Relaxed point defects in InK2Sc3Se6 (C2/m)

Each is one defect in a periodic cell, named by the atoms that it adds and removes. Nearby atoms may have rearranged, and its site needn't be the most stable one. Unless it was free, the lattice is the bulk crystal's, which may come from another functional.

One Se vacancy (In5K10Sc15Se29), relaxed in r2SCAN:
59
Lattice="-9.1652 0 7.5893 0 -11.9072 0 8.019 17.8608 7.5896" pbc="T T T"
Se 1.11 -5.954 1.44
Se 1.142 -1.974 1.478
Se 1.145 1.974 1.472
K -4.45 -7.883 3.814
K -4.468 -4.009 3.798
K 2.186 -4.035 3.789
K -1.149 -2.095 3.784
In 2.277 -0.022 3.816
K -1.146 2.025 3.752
K 2.19 4 3.786
In -4.552 0.005 4.018
In -0.806 5.357 5.073
Se -6.856 -7.914 6.075
Se -6.854 -3.971 6.082
Se -3.427 -1.974 6.128
Se -6.847 0.009 6.094
Se 0.011 0.023 6.092
Se -3.397 2.024 6.129
Se 3.359 1.981 6.068
Se 3.346 5.933 6.144
Se 3.387 9.912 6.069
Se -3.374 -5.95 6.167
Se -0.038 -4.035 6.173
Sc -5.776 -5.938 7.626
Sc -5.726 -1.972 7.608
Sc -2.28 0.012 7.609
Sc -5.736 1.983 7.595
Sc 4.571 3.958 7.595
Sc 7.991 5.947 7.592
Sc 4.585 7.938 7.592
Sc 1.141 9.91 7.61
Sc 4.603 11.884 7.561
Sc 8.007 13.875 7.583
Sc -2.304 -3.971 7.703
Sc 1.227 1.831 7.695
Sc -2.379 4.009 7.787
Sc 1.173 6.028 7.801
Se -1.1 2.011 9.05
Se 5.728 9.923 9.01
Se 5.721 13.868 9.012
Se -4.617 -3.966 9.111
Se -4.597 0.018 9.086
Se 2.255 3.935 9.066
Se -4.652 3.989 9.134
Se 5.711 5.941 9.077
Se -1.137 9.967 9.11
Se 2.315 11.859 9.114
Se -1.19 5.969 9.211
Se 2.318 7.988 9.151
K -3.451 1.997 11.38
K 0.025 3.951 11.407
K 0.014 7.982 11.411
K -3.469 9.909 11.376
In -3.475 5.971 11.546
In 0.021 11.915 11.562
Se -2.281 11.906 13.632
Se -2.313 3.993 13.659
Se -2.312 7.907 13.66
Sc -1.155 9.941 15.168
